Relaxed structures from a DFT study of these cases:
- Al on Ga's site with added F near the interface of amorphous Al2O3 on amorphous InGaZnO4
- Al on Ga's site near the interface of amorphous Al2O3 on amorphous InGaZnO4

They can include metastable forms and reference structures, such as a clean host or a free molecule. Learned potentials proposed many of the starting structures, and made any amorphous part.

A periodic cell (Al53FGa19In20O158Zn20, net moment 1 μB), relaxed in r2SCAN:
271
Lattice="11 0 0 0 11 0 0 0 25.6374" pbc="T T T"
O 7.59 9.476 0.249
Ga 8.284 3.724 0.272
O 0.292 9.908 0.271
In 2.58 3.927 0.494
Zn 6.871 0.23 0.617
Zn 3.625 0.494 0.703
O 5.724 7.159 0.655
O 8.984 5.313 0.995
Ga 5.697 5.272 1.076
In 10.963 6.121 1.14
In 3.59 7.494 1.098
O 1.397 7.693 1.14
In 9.423 9.08 1.103
O 5.892 3.222 1.172
O 3.846 5.366 1.333
O 3.102 2.19 1.61
O 9.055 2.632 1.556
Zn 10.957 2.863 1.644
O 3.373 9.726 1.562
O 0.432 0.956 1.749
Zn 1.509 9.618 1.855
O 5.61 0.312 2.135
O 0.907 4.438 2.177
O 9.693 7.481 2.536
Ga 5.79 2.07 2.551
O 8.861 10.478 2.632
Zn 8.451 5.771 2.828
O 6.416 5.533 2.871
Ga 10.444 0.268 3.121
O 4.377 7.68 3.102
Ga 2.865 1.976 3.398
In 4.407 9.879 3.42
Zn 8.809 2.793 3.457
O 0.472 9.684 3.522
O 1.138 6.675 3.742
O 7.121 1.956 3.84
O 4.608 2.665 3.876
Zn 4.986 4.684 3.973
Ga 1.299 4.803 3.966
Ga 10.808 7.924 3.96
O 2.96 0.294 4.063
O 9.313 4.521 4.1
Zn 2.969 7.077 4.325
In 6.144 7.362 4.257
O 6.224 9.44 4.326
O 10.009 1.474 4.398
O 1.636 2.908 4.351
In 7.686 10.926 4.46
O 3.189 5.117 4.565
O 8 6.941 5.045
Zn 1.714 10.135 5.025
O 3.111 8.819 5.141
Ga 5.727 2.314 5.474
O 6.178 4.15 5.531
Zn 0.062 2.592 5.644
O 0.758 4.743 5.839
In 8.368 4.996 5.83
O 10.757 8.065 5.768
O 8.955 10.13 5.92
O 5.105 6.744 6.027
O 6.635 0.86 6.079
In 2.7 3.877 6.266
O 4.104 2.244 6.513
Zn 0.422 6.435 6.641
In 8.776 8.189 6.724
O 1.019 10.596 6.79
In 4.074 8.29 6.928
O 1.455 2.387 7.136
Zn 2.676 0.785 7.183
O 9.741 2.337 7.156
Zn 5.713 5.236 7.18
O 9.545 6.188 7.241
In 9.949 0.2 7.41
O 4.185 10.379 7.397
O 1.94 7.471 7.513
O 7.581 4.412 7.669
O 6.904 8.726 7.662
Ga 0.965 9.023 7.793
In 6.351 10.797 7.843
O 3.911 4.429 7.956
Ga 4.332 2.558 8.421
In 8.083 2.511 8.518
O 10.245 8.871 8.45
O 6.056 1.941 8.564
O 8.257 0.272 8.665
In 0.272 2.892 8.808
Zn 8.718 5.497 8.872
O 4.247 8.253 9.047
O 3.232 1.185 9.141
O 5.852 5.847 9.056
O 2.01 9.601 9.329
Ga 3.826 10.22 9.307
O 10.705 0.95 9.407
Zn 2.393 7.497 9.544
In 6.37 7.856 9.466
O 9.518 3.859 9.58
Ga 4.342 5.096 9.736
O 8.43 7.109 9.83
O 1.714 3.834 9.937
O 5.552 10.539 9.93
O 0.676 6.843 10.227
Ga 10.138 7.92 10.22
O 4.491 3.309 10.275
Zn 1.099 10.962 10.324
Zn 5.897 1.642 10.555
In 9.006 0.173 10.744
O 7.845 1.967 10.68
O 3.373 6.254 10.812
Ga 2.831 2.729 11.021
O 10.628 9.764 11.106
O 1.872 1.248 11.521
In 1.26 5.263 11.542
O 6.09 7.486 11.488
In 9.043 3.301 11.642
O 3.781 9.339 11.846
O 7.66 9.996 11.816
Zn 7.903 6.699 11.937
Ga 4.343 7.486 11.933
O 9.658 7.551 12.048
Zn 5.567 10.34 12
O 5.085 1.255 12.246
O 10.858 3.81 12.269
O 2.788 3.958 12.408
O 7.947 4.854 12.43
O 10.014 1.095 12.751
Ga 10.464 9.005 12.791
Ga 0.877 1.222 13.038
Ga 2.679 9.195 13.361
O 3.533 7.344 13.532
O 0.993 8.296 13.461
Al 7.715 9.473 13.475
Ga 5.824 2.064 13.668
O 7.669 2.353 13.707
O 0.908 5.548 13.669
F 7.578 7.795 13.699
Zn 3.873 4.5 13.795
O 5.7 3.903 13.906
O 1.603 10.745 13.879
Al 7.57 4.188 14.018
Al 0.068 4.048 14.056
O 6.356 10.329 14.104
O 9.377 9.726 14.2
O 0.908 2.5 14.309
Al 0.766 6.973 14.604
In 9.24 1.418 14.758
O 9.415 3.833 14.799
O 7.392 5.533 15.161
O 3.201 9.266 15.171
O 10.172 7.208 15.347
O 5.319 1.531 15.412
O 4.038 5.639 15.414
Al 3.753 7.516 15.404
O 5.596 7.537 15.566
Al 1.945 10.424 15.659
Al 6.174 10.997 15.702
O 3.034 3.42 15.78
O 1.987 6.847 15.809
Al 9.803 8.937 15.784
Al 5.751 5.778 15.933
Al 8.627 6.512 16.018
Al 1.356 2.531 16.07
O 0.64 4.296 16.057
Al 2.389 5.097 16.142
O 7.889 0.386 16.158
O 2.185 1.009 16.296
O 0.353 9.686 16.295
Al 4.573 2.813 16.45
O 8.244 8.279 16.366
O 10.508 1.944 16.465
Al 9.828 3.666 16.678
O 5.698 4.149 16.844
O 5.529 9.828 16.843
Al 6.526 8.258 16.919
O 8.081 2.901 17.192
O 9.015 5.231 17.204
O 3.884 7.681 17.404
O 6.764 6.36 17.466
Al 7.292 4.441 17.61
Al 7.92 1.235 17.742
O 2.65 10.158 17.655
Al 4.146 9.336 17.835
O 4.237 1.949 17.927
O 2.469 5.221 17.902
Al 2.583 1.057 18.139
O 1.517 2.608 18.053
Al 0.875 9.598 18.055
Al 2.662 6.901 18.383
O 10.322 3.556 18.52
O 6.499 0.612 18.606
O 1.3 7.973 18.56
Al 10.875 1.831 18.669
Al 1.141 4.311 18.718
O 6.765 8.544 18.706
O 10.175 9.138 18.675
O 0.841 0.234 18.819
O 9.309 0.883 18.767
O 0.127 5.771 19.014
Al 7.222 6.85 19.181
Al 9.445 5.064 19.279
Al 10.67 7.484 19.34
Al 5.102 1.546 19.449
O 7.523 4.719 19.361
O 8.947 6.857 19.438
O 4.539 9.373 19.623
Al 9.459 10.376 19.686
Al 6.372 10.009 19.759
O 3.299 0.895 19.877
O 3.415 6.764 19.983
O 5.938 6.4 20.33
O 5.97 2.824 20.437
O 1.9 4.233 20.384
O 0.455 1.941 20.456
O 7.965 10.232 20.514
Al 0.976 0.216 20.724
Al 4.83 7.78 20.735
O 5.553 0.377 20.842
Al 6.171 4.637 20.769
O 2.053 9.764 20.856
Al 3.743 10.489 20.929
O 9.79 4.688 20.993
Al 2.956 5.482 21.087
O 0.119 7.49 21.068
O 10.424 10.435 21.117
O 6.197 8.785 21.445
Al 1.324 2.985 21.515
O 4.389 4.593 21.639
Al 6.591 1.669 21.793
Al 1.686 8.198 21.812
Al 0.064 5.762 21.865
O 3.617 8.255 22.026
Al 7.591 9.614 22.124
O 8.262 2.327 22.23
O 1.827 6.292 22.183
O 7.193 4.867 22.292
Al 8.851 4.166 22.401
O 1.021 0.5 22.542
O 2.726 2.45 22.515
O 0.489 3.987 22.666
O 3.871 10.922 22.734
Al 4.161 3.39 22.916
Al 10.614 10.263 22.891
O 6.981 0.1 22.986
O 9.061 9.074 22.981
O 5.63 2.432 23.101
O 9.798 5.939 23.13
Al 2.495 0.852 23.329
O 0.781 8.89 23.299
O 5.028 6.434 23.601
Al 4.153 7.903 23.65
Al 6.583 5.762 23.704
Al 5.349 10.809 23.707
Al 9.282 7.469 23.779
Al 8.702 1.693 23.851
O 10.005 0.518 24.193
O 9.321 3.512 24.177
O 7.582 7.168 24.195
Al 0.102 3.918 24.345
O 5.373 9.118 24.262
O 4.077 3.498 24.683
O 2.831 8.024 24.772
O 2.18 0.515 24.988
Al 5.721 2.651 24.994
Al 1.054 8.399 25.034
O 5.18 0.829 25.145
O 7.494 1.934 25.145
O 6.693 4.59 25.069
O 1.015 5.132 25.213
O 10.271 7.68 25.241
Al 6.573 8.217 25.218
O 0.589 2.56 25.35
Al 0.476 0.731 25.524

A periodic cell (Al53FGa19In20O158Zn20, charge +1), relaxed in HSE06:
271
Lattice="11 0 0 0 11 0 0 0 25.6374" pbc="T T T"
O 7.601 9.442 0.229
Ga 8.319 3.728 0.291
O 0.275 9.895 0.25
In 2.614 3.943 0.48
Zn 6.912 0.202 0.614
Zn 3.551 0.52 0.646
O 5.719 7.183 0.632
Ga 5.724 5.304 1.044
O 9.021 5.299 1.058
In 10.984 6.115 1.112
In 3.601 7.5 1.058
O 1.412 7.691 1.109
In 9.429 9.049 1.061
O 5.88 3.204 1.167
O 3.874 5.372 1.31
O 3.09 2.193 1.609
O 9.095 2.661 1.608
Zn 0.005 2.878 1.609
O 3.376 9.784 1.569
O 0.419 0.952 1.74
Zn 1.499 9.621 1.815
O 0.955 4.463 2.171
O 5.854 0.258 2.306
Ga 5.859 2.071 2.548
O 9.712 7.499 2.529
O 8.869 10.517 2.531
O 6.44 5.552 2.839
Zn 8.509 5.756 2.909
Ga 10.431 0.266 3.11
O 4.351 7.676 3.062
Ga 2.879 1.994 3.4
In 4.342 9.857 3.435
Zn 8.881 2.811 3.512
O 0.479 9.703 3.497
O 1.149 6.7 3.729
O 7.192 2.016 3.829
O 4.638 2.65 3.857
Zn 5.028 4.652 3.899
Ga 1.415 4.855 3.942
Ga 10.819 7.954 3.945
O 2.979 0.331 4.102
In 7.449 10.871 4.147
O 9.372 4.502 4.24
In 6.11 7.312 4.241
Zn 2.963 7.107 4.284
O 1.703 2.99 4.354
O 6.096 9.353 4.378
O 10.155 1.422 4.521
O 3.281 5.159 4.595
O 7.963 6.893 5.041
Zn 1.702 10.167 5.016
O 3.067 8.822 5.136
Ga 5.729 2.365 5.449
O 6.251 4.158 5.469
Zn 0.143 2.926 5.624
O 8.782 10.065 5.579
O 10.725 8.122 5.744
O 6.491 0.799 5.896
O 0.9 4.873 5.861
In 8.371 5.003 5.943
O 5.133 6.835 6.086
In 2.797 4.028 6.371
In 9.83 0.502 6.576
O 4.175 2.42 6.621
In 8.756 8.22 6.639
Zn 0.382 6.523 6.675
O 0.906 10.716 6.723
In 3.971 8.291 6.94
O 9.738 2.593 7.042
Zn 5.723 5.272 7.059
Zn 2.684 0.917 7.192
O 1.508 2.528 7.166
O 9.514 6.239 7.301
O 4.14 10.395 7.321
O 1.864 7.617 7.569
In 6.371 10.779 7.647
O 7.434 4.544 7.802
O 7.072 8.771 7.823
Ga 0.876 9.199 7.809
O 4.139 4.639 8.068
O 8.392 0.411 8.16
Ga 4.465 2.614 8.532
In 8.085 2.589 8.479
O 10.196 8.872 8.488
O 6.132 1.856 8.612
In 0.245 2.884 8.806
Zn 8.731 5.573 8.969
O 3.33 1.197 9.137
O 4.282 8.263 9.05
Ga 3.844 10.246 9.203
O 2.011 9.67 9.314
O 10.814 0.977 9.449
O 9.47 3.817 9.599
Zn 2.369 7.54 9.559
In 6.437 8.268 9.747
O 5.627 10.399 9.773
Ga 4.54 5.201 9.87
O 1.67 3.822 9.959
O 6.119 6.128 9.961
In 9.143 10.88 10.062
O 8.619 7.052 10.235
Ga 10.236 7.955 10.169
O 4.509 3.38 10.3
Zn 1.17 0.015 10.384
O 0.678 6.847 10.376
Zn 6.132 1.172 10.558
O 8.035 1.639 10.589
O 3.379 6.301 10.81
Ga 2.855 2.789 11.023
O 7.708 9.625 11.132
O 10.554 9.594 11.087
O 2.017 1.246 11.585
In 9.052 3.055 11.629
In 1.196 5.172 11.568
Zn 7.358 6.18 11.572
O 3.564 9.293 11.912
Ga 4.166 7.46 12.031
O 5.216 1.216 12.246
O 10.853 3.558 12.293
O 5.987 7.601 12.289
O 2.784 4 12.428
O 7.993 4.647 12.424
O 8.227 9.099 12.375
Zn 4.915 10.407 12.654
O 10.214 0.638 12.888
Ga 10.086 9.668 12.962
Ga 0.988 1.222 13.09
O 0.561 8.416 13.411
Ga 2.334 9.087 13.381
O 0.588 5.597 13.55
O 3.177 7.288 13.519
Ga 5.963 2.029 13.674
O 7.82 2.21 13.737
Al 6.762 8.333 13.766
O 5.774 3.823 13.883
Zn 3.89 4.296 13.888
O 1.723 10.774 13.95
F 8.16 7.327 13.992
Al 0.024 4.003 14.074
Al 7.687 4.074 14.074
O 6.178 9.998 14.089
O 0.952 2.505 14.324
Al 0.637 7.016 14.529
O 9.453 9.91 14.694
O 9.405 3.891 14.828
In 9.266 1.026 14.861
O 3.19 9.206 15.12
O 7.357 5.376 15.235
O 5.282 1.41 15.329
O 5.771 7.56 15.257
O 4.057 5.676 15.379
Al 3.621 7.472 15.35
O 10.243 7.186 15.561
O 3.08 3.421 15.72
O 1.919 6.78 15.697
Al 2.026 10.405 15.727
Al 6.131 10.866 15.656
Al 5.738 5.716 15.908
Al 8.651 6.469 15.898
O 0.66 4.264 16.02
Al 1.34 2.507 16.081
Al 2.356 5.079 16.119
Al 9.873 8.886 16.057
O 7.732 0.359 16.204
O 2.231 1.018 16.317
O 10.487 1.908 16.43
Al 4.572 2.719 16.429
O 0.508 9.62 16.368
O 8.236 8.171 16.458
Al 9.759 3.61 16.666
O 5.664 4.072 16.799
O 5.531 9.709 16.816
Al 6.54 8.177 16.952
O 8.046 2.852 17.21
O 8.939 5.204 17.194
O 3.903 7.632 17.298
O 6.551 6.354 17.45
Al 7.254 4.405 17.559
O 2.729 10.152 17.656
Al 7.851 1.194 17.767
O 4.252 1.911 17.931
O 2.464 5.203 17.867
Al 4.181 9.27 17.852
O 1.51 2.598 18.033
Al 0.969 9.566 18.092
Al 2.599 1.049 18.157
Al 2.706 6.86 18.374
O 10.302 3.525 18.482
O 6.46 0.549 18.646
Al 10.861 1.802 18.648
O 1.364 7.944 18.602
O 10.192 9.098 18.574
O 9.302 0.822 18.714
Al 1.117 4.301 18.69
O 6.718 8.485 18.734
O 0.87 0.215 18.804
O 0.104 5.75 18.941
Al 9.423 5.062 19.213
Al 7.192 6.776 19.174
O 7.461 4.734 19.312
Al 10.668 7.443 19.31
O 8.925 6.841 19.385
Al 5.095 1.504 19.479
O 4.527 9.334 19.63
Al 9.462 10.317 19.638
Al 6.362 9.963 19.791
O 3.308 0.876 19.891
O 3.47 6.711 19.955
O 0.448 1.921 20.425
O 1.888 4.222 20.356
O 5.956 6.378 20.389
O 5.977 2.79 20.454
O 7.978 10.189 20.494
Al 0.97 0.2 20.704
Al 4.848 7.752 20.745
Al 6.163 4.609 20.783
O 2.047 9.749 20.843
O 5.545 0.344 20.875
O 9.764 4.69 20.939
Al 3.739 10.453 20.945
O 0.089 7.483 21.032
Al 2.955 5.457 21.075
O 10.428 10.395 21.067
O 6.193 8.79 21.447
Al 1.302 2.978 21.484
O 4.38 4.557 21.647
Al 6.601 1.649 21.805
Al 0.048 5.77 21.8
Al 1.655 8.165 21.774
O 3.609 8.241 22
O 1.817 6.272 22.145
Al 7.595 9.611 22.117
O 8.267 2.327 22.239
O 7.192 4.83 22.302
Al 8.877 4.178 22.386
O 0.992 0.485 22.511
O 2.695 2.446 22.512
O 0.434 3.959 22.627
O 3.854 10.916 22.75
Al 4.156 3.346 22.913
Al 10.605 10.241 22.854
O 6.995 0.095 22.989
O 9.064 9.068 22.967
O 5.613 2.366 23.122
O 9.792 5.921 23.089
Al 2.46 0.838 23.299
O 0.774 8.872 23.273
O 5.048 6.454 23.601
Al 4.159 7.917 23.624
Al 6.592 5.753 23.697
Al 9.296 7.455 23.743
Al 5.351 10.832 23.703
Al 8.708 1.704 23.852
O 9.998 0.51 24.174
O 9.32 3.519 24.193
O 7.598 7.156 24.173
O 5.38 9.13 24.234
Al 0.109 3.902 24.318
O 4.088 3.47 24.679
O 2.844 8.044 24.758
O 2.135 0.504 24.953
Al 5.73 2.626 25.012
Al 1.057 8.396 25.002
O 6.714 4.608 25.096
O 5.2 0.795 25.204
O 7.513 1.937 25.165
O 1.031 5.096 25.202
O 10.286 7.653 25.212
Al 6.574 8.21 25.172
O 0.571 2.542 25.33
Al 0.435 0.721 25.498

A periodic cell (Al53FGa19In20O158Zn20, charge -1), relaxed in HSE06:
271
Lattice="11 0 0 0 11 0 0 0 25.6374" pbc="T T T"
O 7.591 9.462 0.241
O 0.272 9.9 0.246
Ga 8.286 3.739 0.269
In 2.589 3.93 0.487
Zn 6.847 0.21 0.592
O 5.706 7.17 0.614
Zn 3.628 0.503 0.694
O 8.992 5.32 0.994
Ga 5.689 5.287 1.063
In 10.967 6.115 1.128
In 3.587 7.507 1.075
O 1.396 7.687 1.106
In 9.418 9.068 1.097
O 5.883 3.215 1.163
O 3.839 5.383 1.287
O 3.362 9.723 1.545
O 3.069 2.198 1.603
O 9.048 2.657 1.555
Zn 10.956 2.855 1.622
O 0.404 0.942 1.716
Zn 1.498 9.626 1.821
O 5.565 0.316 2.087
O 0.895 4.437 2.174
Ga 5.799 2.055 2.539
O 9.714 7.48 2.512
O 8.861 10.448 2.639
O 6.398 5.556 2.842
Zn 8.444 5.771 2.833
Ga 10.433 0.261 3.103
O 4.375 7.692 3.075
Ga 2.873 1.969 3.396
In 4.388 9.88 3.4
Zn 8.794 2.784 3.464
O 0.477 9.689 3.489
O 1.16 6.674 3.708
O 7.124 1.897 3.817
O 4.615 2.635 3.86
Ga 10.833 7.924 3.93
O 2.945 0.279 4.042
Zn 5.007 4.663 3.971
Ga 1.325 4.804 3.953
O 9.249 4.515 4.121
O 1.657 2.91 4.346
Zn 2.985 7.07 4.311
In 6.122 7.381 4.254
O 6.211 9.454 4.277
O 10.035 1.485 4.365
In 7.679 10.908 4.481
O 3.205 5.108 4.554
O 7.972 6.954 5.016
Zn 1.697 10.107 5.018
O 3.112 8.812 5.133
Ga 5.717 2.309 5.479
O 6.162 4.129 5.504
Zn 0.063 2.591 5.643
O 10.771 8.09 5.72
O 0.78 4.758 5.81
In 8.325 5.023 5.844
O 8.938 10.146 5.945
O 5.099 6.773 6.017
O 6.622 0.856 6.086
In 2.698 3.878 6.256
O 4.093 2.246 6.507
Zn 0.406 6.45 6.612
In 8.794 8.188 6.692
O 1.023 10.598 6.792
In 4.054 8.292 6.925
O 1.452 2.412 7.135
Zn 2.671 0.792 7.169
O 9.757 2.29 7.171
Zn 5.684 5.229 7.175
O 9.528 6.225 7.201
O 4.206 10.371 7.379
In 9.937 0.175 7.45
O 1.934 7.488 7.522
O 7.577 4.388 7.655
O 6.944 8.741 7.683
Ga 0.973 9.037 7.808
In 6.368 10.797 7.859
O 3.881 4.409 7.963
Ga 4.322 2.549 8.423
In 8.08 2.53 8.496
O 10.255 8.891 8.454
O 6.052 1.951 8.573
O 8.254 0.3 8.699
In 0.275 2.868 8.806
Zn 8.733 5.509 8.837
O 4.256 8.265 9.03
O 3.218 1.172 9.107
O 5.831 5.831 9.069
O 2.022 9.609 9.338
Ga 3.834 10.23 9.272
O 10.713 0.946 9.434
In 6.366 7.811 9.438
O 9.546 3.868 9.55
Zn 2.389 7.505 9.55
Ga 4.329 5.088 9.734
O 8.422 7.108 9.838
O 5.533 10.571 9.93
O 1.677 3.829 9.964
Ga 10.118 7.924 10.228
O 4.455 3.301 10.283
O 0.666 6.856 10.259
Zn 1.11 10.962 10.348
Zn 5.913 1.66 10.561
O 7.874 2.007 10.69
In 9.019 0.21 10.779
O 3.376 6.264 10.807
Ga 2.804 2.76 11.051
O 10.621 9.773 11.123
In 1.235 5.267 11.549
O 6.078 7.538 11.474
O 1.886 1.256 11.55
In 9.031 3.413 11.577
O 7.672 10.047 11.848
Zn 7.874 6.736 11.935
Ga 4.341 7.493 11.934
O 3.778 9.333 11.889
Zn 5.567 10.34 11.982
O 9.641 7.571 12.054
O 5.129 1.259 12.265
O 10.839 3.792 12.278
O 2.774 3.999 12.419
O 7.933 4.883 12.455
O 10.052 1.031 12.831
Ga 10.46 9.004 12.8
Ga 0.901 1.204 13.078
Ga 2.688 9.176 13.397
O 3.546 7.328 13.545
O 0.985 8.305 13.499
Al 7.72 9.493 13.492
Ga 5.849 2.049 13.698
O 7.681 2.36 13.744
O 0.856 5.557 13.662
F 7.548 7.82 13.706
Zn 3.892 4.504 13.797
O 5.708 3.891 13.927
O 1.652 10.742 13.914
Al 7.578 4.183 14.033
Al 0.066 4.037 14.059
O 6.373 10.346 14.139
O 9.379 9.695 14.221
O 0.933 2.511 14.32
Al 0.757 6.965 14.621
In 9.248 1.429 14.773
O 9.427 3.833 14.819
O 7.4 5.521 15.183
O 3.203 9.238 15.205
O 5.332 1.528 15.442
O 4.046 5.622 15.436
O 10.173 7.194 15.383
Al 3.755 7.491 15.416
O 5.596 7.519 15.59
Al 6.194 -0.001 15.734
Al 1.958 10.41 15.689
O 3.043 3.41 15.804
O 1.991 6.818 15.808
Al 9.809 8.921 15.797
Al 5.758 5.762 15.95
Al 1.362 2.529 16.084
O 0.653 4.291 16.075
Al 8.623 6.505 16.05
O 7.906 0.393 16.175
Al 2.398 5.082 16.163
O 2.182 1.004 16.317
O 0.357 9.674 16.311
O 8.248 8.272 16.387
O 10.515 1.945 16.471
Al 4.581 2.808 16.471
Al 9.843 3.663 16.689
O 5.707 4.141 16.865
Al 6.529 8.246 16.93
O 5.538 9.817 16.855
O 8.092 2.898 17.212
O 9.022 5.219 17.222
O 3.881 7.668 17.416
O 6.781 6.349 17.472
Al 7.305 4.435 17.62
O 2.653 10.151 17.66
Al 7.931 1.236 17.756
Al 4.146 9.323 17.831
O 4.239 1.944 17.944
O 2.477 5.215 17.919
O 1.523 2.606 18.066
Al 0.879 9.591 18.069
Al 2.585 1.053 18.151
Al 2.661 6.893 18.398
O 10.332 3.551 18.529
O 6.506 0.609 18.608
O 1.308 7.97 18.573
Al 10.886 1.83 18.674
Al 1.137 4.313 18.724
O 6.752 8.523 18.714
O 10.186 9.132 18.688
O 0.845 0.23 18.825
O 9.321 0.88 18.772
O 0.13 5.771 19.003
Al 7.229 6.833 19.189
Al 9.457 5.071 19.273
O 7.522 4.721 19.369
O 8.95 6.854 19.432
Al 10.677 7.476 19.358
Al 5.107 1.53 19.458
O 4.537 9.368 19.618
Al 9.469 10.373 19.686
Al 6.37 9.996 19.763
O 3.307 0.877 19.881
O 3.425 6.755 19.991
O 5.943 6.394 20.339
O 5.974 2.818 20.439
O 1.901 4.236 20.391
O 0.469 1.938 20.457
O 7.97 10.219 20.498
Al 0.974 0.215 20.729
Al 4.837 7.775 20.73
O 5.563 0.372 20.842
Al 6.174 4.631 20.776
O 2.039 9.758 20.853
Al 3.731 10.462 20.928
O 9.795 4.694 20.986
Al 2.956 5.482 21.1
O 0.109 7.492 21.075
O 10.416 10.452 21.122
O 6.201 8.791 21.431
Al 1.323 2.99 21.514
O 4.389 4.583 21.641
Al 6.6 1.673 21.789
Al 0.072 5.778 21.849
Al 1.668 8.182 21.802
O 3.62 8.277 22.008
Al 7.595 9.619 22.111
O 8.265 2.34 22.229
O 1.837 6.291 22.193
O 7.196 4.866 22.296
Al 8.866 4.19 22.402
O 1.02 0.494 22.541
O 2.72 2.45 22.518
O 0.478 3.984 22.659
O 3.865 10.927 22.721
Al 4.162 3.378 22.911
Al 10.611 10.261 22.888
O 6.988 0.104 22.968
O 9.055 9.075 22.973
O 5.63 2.423 23.094
O 9.795 5.935 23.116
Al 2.491 0.849 23.324
O 0.774 8.888 23.292
O 5.038 6.459 23.566
Al 4.153 7.919 23.631
Al 6.581 5.767 23.699
Al 5.351 10.823 23.674
Al 8.704 1.711 23.845
Al 9.287 7.469 23.762
O 9.997 0.523 24.175
O 9.319 3.522 24.176
O 7.586 7.169 24.178
O 5.381 9.132 24.234
Al 0.103 3.91 24.336
O 4.081 3.493 24.673
O 2.835 8.037 24.755
O 2.174 0.511 24.979
Al 5.724 2.648 24.991
Al 1.049 8.396 25.018
O 5.179 0.828 25.117
O 7.494 1.94 25.135
O 6.689 4.604 25.073
O 1.016 5.106 25.218
O 10.267 7.674 25.226
Al 6.571 8.22 25.188
O 0.575 2.546 25.329
Al 0.465 0.725 25.503
